Relaxed structures from a DFT study of Cl on Se's site next to interstitial H in WSe2 (P63/mmc); 2H polytype, at the measured lattice

They can include metastable forms, forms that only their symmetry keeps from distorting, and reference structures, such as a clean host or a free molecule. Many lattices were held, and may come from another functional. Learned potentials proposed many of the starting structures, and made any amorphous part.

A supercell with the defect (1 Cl, 1 H, 79 Se and 40 W atoms), relaxed in r2SCAN:
121
Lattice="6.564 -11.3692 0 3.282 0 12.96 -11.487 -8.5269 0" pbc="T T T"
Cl 1.138 -5.04 1.241
Se 4.929 -10.429 1.547
Se 3.287 -7.568 1.541
Se 0.023 -1.912 1.54
Se -4.918 -16.102 1.581
Se -1.643 -16.116 1.592
Se -3.27 -13.272 1.603
Se -0.003 -13.28 1.59
Se 3.272 -13.276 1.564
Se -6.53 -13.239 1.616
Se -1.661 -10.457 1.596
Se -8.155 -10.423 1.614
Se -4.918 -10.433 1.634
Se 1.633 -10.442 1.566
Se -0.076 -7.683 1.555
Se -9.829 -7.593 1.58
Se -6.557 -7.585 1.602
Se -3.31 -7.61 1.59
Se -4.953 -4.751 1.588
Se -1.758 -4.768 1.553
H 2.606 -4.188 2.126
W 1.589 -6.663 3.144
W -0.042 -3.836 3.143
W -4.927 -18.015 3.228
W -6.57 -15.148 3.241
W 1.648 -12.326 3.244
W 4.933 -12.33 3.21
W -9.828 -9.501 3.241
W 3.284 -9.477 3.211
W -1.659 -6.653 3.233
W -3.309 -3.797 3.246
W -1.635 -18.006 3.263
W -3.275 -15.168 3.263
W -0.005 -15.169 3.266
W -4.887 -12.342 3.299
W -1.627 -12.333 3.273
W -3.273 -9.485 3.281
W -0.011 -9.51 3.25
W -6.558 -9.449 3.298
W -4.923 -6.632 3.27
W -7.989 -12.203 3.381
Se 1.672 -4.73 4.759
Se -3.301 -18.965 4.903
Se -4.937 -16.132 4.904
Se -1.646 -16.119 4.937
Se 0.024 -13.272 4.933
Se 3.304 -13.262 4.904
Se -1.628 -10.436 4.945
Se 1.664 -10.424 4.905
Se 4.919 -10.436 4.885
Se -3.273 -7.579 4.937
Se 0.018 -7.58 4.882
Se 3.229 -7.567 4.857
Se -4.922 -4.736 4.937
Se -1.624 -4.737 4.881
Se -0.004 -1.964 4.857
Se -6.472 -13.328 5.012
Se -3.243 -13.29 4.953
Se -4.906 -10.424 4.957
Se -8.203 -10.328 5.012
Se -6.557 -7.553 4.952
Se 4.926 -12.329 8.048
Se 3.284 -9.488 8.047
Se 6.569 -9.487 8.049
Se 1.642 -6.643 8.045
Se 0.001 -3.802 8.046
Se 3.284 -3.8 8.044
Se -1.636 -18.011 8.058
Se -3.276 -15.168 8.058
Se 0.003 -15.17 8.059
Se 3.284 -15.171 8.053
Se -4.916 -12.326 8.06
Se -1.637 -12.328 8.061
Se 1.643 -12.33 8.054
Se -6.553 -9.482 8.058
Se -3.278 -9.486 8.06
Se 0.002 -9.487 8.053
Se -4.918 -6.642 8.059
Se -1.638 -6.644 8.053
Se 4.926 -6.648 8.05
Se 1.64 -0.956 8.051
W -1.637 -16.117 9.728
W 1.645 -16.116 9.727
W -3.279 -13.275 9.73
W 0.004 -13.275 9.727
W 3.286 -13.275 9.721
W -4.917 -10.434 9.73
W -1.636 -10.432 9.727
W 1.644 -10.434 9.72
W 4.926 -10.435 9.717
W 8.207 -10.433 9.722
W -6.559 -7.589 9.728
W -3.277 -7.59 9.727
W 0.005 -7.59 9.72
W 3.281 -7.594 9.715
W 6.569 -7.594 9.719
W -1.638 -4.748 9.72
W 1.641 -4.749 9.713
W 4.924 -4.75 9.718
W 0.001 -1.907 9.717
W 3.284 -1.903 9.715
Se -1.639 -18.013 11.395
Se -3.281 -15.171 11.395
Se 0.005 -15.168 11.397
Se 3.288 -15.168 11.391
Se -4.927 -12.332 11.399
Se -1.636 -12.326 11.398
Se 1.647 -12.326 11.392
Se 4.927 -12.327 11.388
Se -6.562 -9.487 11.394
Se -3.276 -9.484 11.398
Se 0.007 -9.483 11.392
Se 3.286 -9.487 11.386
Se 6.565 -9.488 11.389
Se 4.926 -6.653 11.377
Se -4.917 -6.641 11.397
Se -1.634 -6.641 11.391
Se 1.646 -6.641 11.386
Se 0.003 -3.801 11.386
Se 3.278 -3.795 11.375
Se 1.643 -0.96 11.387
